Relaxed point defects in MgAl6O10 (Cm)

Each is one defect in a periodic cell, named by the atoms that it adds and removes. Nearby atoms may have rearranged, and its site needn't be the most stable one. Unless it was free, the lattice is the bulk crystal's, which may come from another functional.

One interstitial Co atom (Al72CoMg12O120, net moment 2 μB), relaxed in r2SCAN with the lattice free:
205
Lattice="-9.7877 0 -0.0051 -4.8938 8.5144 -0.0026 3.4033 0 -22.9395" pbc="T T T"
Mg -6.369 0.005 -22.9
Mg -1.474 2.843 -22.924
Mg -6.368 5.681 -22.927
O -4.565 0.005 -22.209
O -2.365 1.277 -22.212
O -7.264 1.574 -22.213
O 0.323 2.846 -22.207
O -7.264 4.118 -22.214
O -2.37 4.406 -22.212
O -4.571 5.678 -22.21
O -2.37 6.95 -22.21
O -7.259 7.247 -22.215
O 0.163 0.005 -22.102
O -4.73 2.843 -22.104
O -9.624 5.681 -22.107
Al -1.471 0.005 -21.138
Al -3.914 1.422 -21.141
Al 0.977 1.427 -21.139
Al -6.367 2.845 -21.142
Al -8.81 4.261 -21.142
Al -3.916 4.263 -21.139
Al -1.473 5.68 -21.14
Al -8.808 7.102 -21.144
Al -3.917 7.097 -21.141
O -3.101 0.005 -20.135
O -7.998 2.845 -20.138
O -3.104 5.68 -20.135
O 1.62 0.005 -19.995
O -0.565 1.269 -19.994
O -5.46 1.579 -19.997
O -3.274 2.842 -19.996
O -5.46 4.106 -19.996
O -0.567 4.418 -19.993
O -8.168 5.682 -19.999
O -10.354 6.945 -20
O -5.459 7.256 -19.996
Mg -6.358 0.005 -19.371
Mg -1.464 2.843 -19.37
Mg -6.358 5.681 -19.372
Al 0.165 0.005 -18.809
Al -4.731 2.842 -18.812
Al -9.624 5.682 -18.814
Mg -3.104 0.005 -18.221
Mg -7.999 2.843 -18.223
Mg -3.105 5.681 -18.221
O -1.289 0.005 -17.525
O 0.889 1.265 -17.519
O -4.005 1.583 -17.522
O -6.183 2.843 -17.527
O -4.005 4.103 -17.522
O -8.899 4.422 -17.524
O -1.289 5.682 -17.525
O -8.899 6.942 -17.524
O -4.005 7.259 -17.522
O -6.349 0.005 -17.38
O -1.455 2.843 -17.379
O -6.349 5.681 -17.381
Al -5.545 1.436 -16.458
Al -0.651 1.412 -16.457
Al -5.545 4.251 -16.459
Al -0.651 4.274 -16.456
Al -10.439 7.089 -16.461
Al -5.545 7.112 -16.46
Al 1.789 0.005 -16.444
Al -3.106 2.843 -16.447
Al -7.999 5.681 -16.45
O 0.161 0.005 -15.373
O -7.138 1.34 -15.366
O -2.244 1.508 -15.364
O -4.733 2.843 -15.375
O -2.244 4.178 -15.364
O -7.138 4.346 -15.366
O -9.627 5.681 -15.377
O -7.138 7.017 -15.366
O -2.245 7.184 -15.363
O -4.808 0.005 -15.322
O 0.086 2.843 -15.32
O -4.808 5.682 -15.323
Al -3.065 0.005 -14.666
Al -7.959 2.843 -14.669
Al -3.065 5.681 -14.666
Al -6.266 0.005 -14.032
Al -1.372 2.842 -14.03
Al -6.266 5.682 -14.033
Al 0.087 0.005 -13.523
Al -4.807 2.843 -13.523
Al -9.701 5.681 -13.525
O -5.734 1.426 -13.076
O -0.84 1.422 -13.073
O -5.733 4.262 -13.076
O -0.839 4.263 -13.073
O -10.628 7.099 -13.078
O -5.734 7.102 -13.075
O 1.846 0.005 -13.033
O -3.047 2.843 -13.037
O -7.941 5.682 -13.039
O -3.034 0.005 -12.944
O -7.925 2.844 -12.946
O -3.032 5.68 -12.944
Al -7.247 1.426 -11.869
Al -2.356 1.423 -11.866
Al -7.247 4.262 -11.871
Al -2.353 4.262 -11.868
Al -7.25 7.102 -11.868
Al -2.353 7.098 -11.866
O -6.573 0.005 -10.825
O -1.646 0.005 -10.772
O -6.537 2.846 -10.773
O -1.682 2.843 -10.822
O -11.431 5.679 -10.776
O -6.576 5.682 -10.824
O -8.768 1.427 -10.737
O -3.881 1.425 -10.736
O -8.769 4.266 -10.738
O -3.875 4.259 -10.735
O -8.774 7.099 -10.738
O -3.874 7.098 -10.735
Al 0.108 0.005 -10.238
Al -4.787 2.844 -10.219
Al -9.681 5.681 -10.222
Al -3.363 0.005 -9.717
Al -8.236 2.851 -9.72
Al -3.343 5.673 -9.717
Al -6.544 0.005 -9.073
Al -1.662 2.849 -9.07
Al -6.556 5.675 -9.072
O -4.786 0.005 -8.484
O -2.509 1.301 -8.465
O -7.395 1.551 -8.468
O -9.679 2.842 -8.497
O -7.4 4.135 -8.458
O -2.506 4.389 -8.455
O -4.785 5.682 -8.494
O -12.289 6.973 -8.47
O -7.403 7.224 -8.468
O 0.014 0.005 -8.405
O -4.878 2.844 -8.393
O -9.772 5.681 -8.396
Al -1.619 0.005 -7.354
Al -8.966 1.417 -7.342
Al -4.085 1.457 -7.27
Al -6.485 2.844 -7.292
Al -4.083 4.229 -7.269
Al -8.977 4.296 -7.272
Al -11.379 5.681 -7.295
Al -8.978 7.067 -7.272
Al -4.072 7.108 -7.339
O -8.126 0.005 -6.447
O -5.697 1.429 -6.41
O -0.817 1.44 -6.445
O -3.255 2.845 -6.404
O -10.594 4.27 -6.414
O -5.7 4.255 -6.411
O -8.149 5.679 -6.407
O -10.591 7.095 -6.413
O -5.711 7.084 -6.448
O -3.253 0.005 -6.304
O -8.162 2.835 -6.307
O -3.269 5.69 -6.305
Al -6.484 0.005 -5.737
Al -1.63 2.868 -5.733
Al -6.524 5.656 -5.736
Co 0.007 0.005 -5.114
Al -3.27 0.005 -4.437
Al -8.137 2.858 -4.44
Al -3.243 5.666 -4.438
O -6.521 0.005 -3.942
O -1.611 2.834 -3.938
O -6.505 5.69 -3.941
O -1.628 0.005 -3.79
O -8.955 1.429 -3.8
O -4.063 1.427 -3.828
O -6.512 2.841 -3.827
O -8.96 4.263 -3.831
O -4.066 4.261 -3.829
O -11.406 5.683 -3.829
O -8.957 7.097 -3.831
O -4.062 7.095 -3.798
Al -5.678 1.45 -2.903
Al -3.281 2.846 -2.903
Al -5.683 4.232 -2.903
Al -10.577 4.292 -2.905
Al -8.175 5.678 -2.905
Al -10.571 7.074 -2.906
Al -8.143 0.005 -2.833
Al -0.802 1.424 -2.827
Al -5.696 7.1 -2.829
O 0.013 0.005 -1.881
O -4.882 2.843 -1.904
O -9.775 5.681 -1.907
O -5.081 0.005 -1.749
O -7.225 1.25 -1.731
O -2.336 1.601 -1.727
O -9.97 2.846 -1.735
O -2.331 4.083 -1.744
O -7.225 4.441 -1.747
O -5.076 5.678 -1.732
O -7.23 6.923 -1.73
O -12.119 7.274 -1.734
Mg -3.254 0.005 -1.154
Mg -8.132 2.851 -1.156
Mg -3.239 5.673 -1.154
Al -6.497 0.005 -0.542
Al -1.62 2.853 -0.538
Al -6.514 5.671 -0.541
